Relaxed surfaces of MgAl2GeN4 (I-42m)

Miller indices refer to the conventional cell with roughly a = 4.5 Å, c = 8.7 Å. A slab's termination, or an adsorbate's site, needn't be the most stable one. Unless it was free, the lattice is the bulk crystal's, which may come from another functional.

A (110) slab (8 Al, 4 Ge, 4 Mg and 16 N atoms), relaxed in r2SCAN+rVV10 with the first 16 atoms held:
32
Lattice="5.3882 0 0 -1.6373 5.1334 0 0 0 25.5609" pbc="T T F"
Mg 0 0 10.339
N 1.928 0.702 10.339
Ge 1.875 2.567 10.339
N 3.668 3.083 10.339
N 0.953 3.241 11.814
Al 2.694 0 11.928
Al -0.819 2.567 11.928
N 4.466 0.674 12.043
Ge 0 0 13.518
N 1.793 0.517 13.518
Mg 1.875 2.567 13.518
N 3.803 3.269 13.518
N 4.466 0.674 14.993
Al 2.694 0 15.107
Al -0.819 2.567 15.107
N 0.953 3.241 15.222
N 1.783 0.574 7.198
Mg 1.898 2.55 7.166
N 3.746 3.261 7.198
Ge -1.445 4.993 7.409
N 4.446 0.689 8.592
Al 2.692 0.005 8.724
Al 4.564 2.568 8.724
N 0.942 3.248 8.854
N 1.903 0.71 16.694
Ge 1.873 2.569 16.724
N 3.653 3.105 16.694
Mg -1.632 5.13 16.778
Al -0.7 2.423 18.099
Al 1.23 5.065 18.099
N 0.919 3.266 18.177
N 4.418 0.709 18.436

A (102) slab (14 Al, 7 Ge, 7 Mg and 28 N atoms), relaxed in r2SCAN+rVV10:
56
Lattice="4.4957 0 0 0 12.5121 0 0 0 23.8908" pbc="T T F"
N 0.871 4.691 7.134
Mg 0.117 0.021 7.23
N 1.215 1.654 7.239
N 1.12 10.826 7.293
N 1.04 7.758 7.351
Al 0.167 3.05 7.459
Ge 0.15 6.223 7.514
Al 0.168 9.347 7.503
Mg 2.236 4.604 8.741
N 3.261 9.338 8.702
Al 2.224 1.487 8.752
N 3.392 6.297 8.839
Al 2.244 7.774 8.818
Ge 2.217 10.924 8.751
N 3.419 2.973 8.854
N 3.295 12.43 8.854
N 1.041 1.476 10.299
Al 4.49 12.41 10.349
Ge 4.487 3.005 10.404
Al 4.48 6.137 10.426
N 1.172 7.625 10.395
Mg 4.474 9.311 10.403
N 1.21 10.943 10.36
N 1.034 4.567 10.461
Mg 2.243 1.41 11.945
N 3.448 3.076 11.949
Al 2.229 4.52 11.947
N 3.259 6.124 11.858
Ge 2.219 7.666 11.945
Al 2.229 10.812 11.943
N 3.448 12.257 11.942
N 3.259 9.208 12.033
N 1.034 10.765 13.43
Al 4.49 2.922 13.542
N 1.21 4.39 13.531
Mg 4.474 6.021 13.488
N 1.172 7.708 13.495
Al 4.48 9.195 13.465
Ge 4.487 12.327 13.487
N 1.041 1.345 13.592
N 3.295 2.902 15.036
N 3.419 12.36 15.037
Al 2.224 1.333 15.139
Ge 2.217 4.409 15.14
Al 2.244 7.559 15.073
N 3.392 9.036 15.052
N 3.261 5.995 15.189
Mg 2.236 10.728 15.15
Al 0.168 5.986 16.387
Ge 0.15 9.109 16.376
Al 0.167 12.283 16.432
N 1.04 7.575 16.54
N 1.12 4.507 16.598
N 1.215 1.166 16.651
Mg 0.117 2.799 16.66
N 0.871 10.642 16.757

A (103) slab (20 Al, 10 Ge, 10 Mg and 40 N atoms), relaxed in r2SCAN+rVV10:
80
Lattice="4.4957 0 0 0 16.0502 0 0 0 26.506" pbc="T T F"
Ge 0.272 2.228 7.255
N 1.039 3.847 7.562
Al 0.231 5.397 8.021
N 3.21 14.607 8.017
N 1.165 6.927 8.104
N 2.705 11.256 8.112
Al 2.255 13.067 8.078
Mg 2.279 0.318 8.186
Mg 0.288 8.679 8.361
N 3.416 2.059 8.571
N 1.481 10.428 8.796
Al 2.296 3.54 8.923
Al 4.385 11.456 9.145
N 3.305 5.134 9.176
N 0.839 13.065 9.227
Ge 2.29 6.688 9.532
Ge 4.357 14.602 9.466
N 0.975 0.058 9.805
N 3.381 8.176 9.934
Al 4.479 1.641 10.127
Al 2.323 9.705 10.326
N 1.205 3.085 10.461
N 3.478 11.092 10.735
Mg 0.029 4.737 10.838
Mg 2.192 12.702 10.871
N 1.268 6.373 11.109
N 3.405 14.371 11.069
Al 2.204 15.807 11.284
Al 0.041 7.788 11.428
N 3.271 1.327 11.551
N 1.075 9.341 11.715
Ge 2.25 2.828 11.998
Ge 0.027 10.825 12.197
N 3.305 4.318 12.425
N 1.039 12.344 12.502
Al 2.271 5.905 12.64
Al 4.48 13.923 12.577
N 1.19 15.38 12.81
N 3.477 7.336 12.958
Mg 0.004 0.957 13.165
Mg 2.252 8.947 13.341
N 1.229 2.568 13.548
N 3.438 10.574 13.696
Al 0.023 3.999 13.866
Al 2.232 12.031 13.929
N 3.287 13.61 14.004
N 1.057 5.586 14.081
Ge 2.275 15.129 14.309
Ge 0.002 7.076 14.508
N 3.323 0.563 14.791
N 1.023 8.576 14.955
Al 2.289 2.116 15.078
Al 4.452 10.147 15.222
N 3.516 3.531 15.397
N 1.158 11.583 15.436
Mg 4.44 13.252 15.635
Mg 2.277 5.167 15.668
N 1.23 14.862 15.771
N 3.453 6.819 16.045
Al 0.076 0.199 16.18
Al 2.231 8.263 16.379
N 1.134 1.728 16.572
N 3.223 9.846 16.701
Ge 0.042 3.215 16.974
Ge 2.109 11.352 17.04
N 1.057 4.77 17.33
N 3.087 12.889 17.279
Al 2.137 14.498 17.361
Al 0.048 6.364 17.583
N 3.729 15.526 17.71
N 1.168 7.845 17.935
Mg 2.535 1.225 18.145
Mg 0.032 9.586 18.32
N 3.412 2.976 18.402
Al 0.007 12.887 18.428
N 0.457 14.698 18.394
Al 2.478 4.507 18.484
N 0.962 11.347 18.489
N 3.287 6.057 18.944
Ge 2.519 7.676 19.251
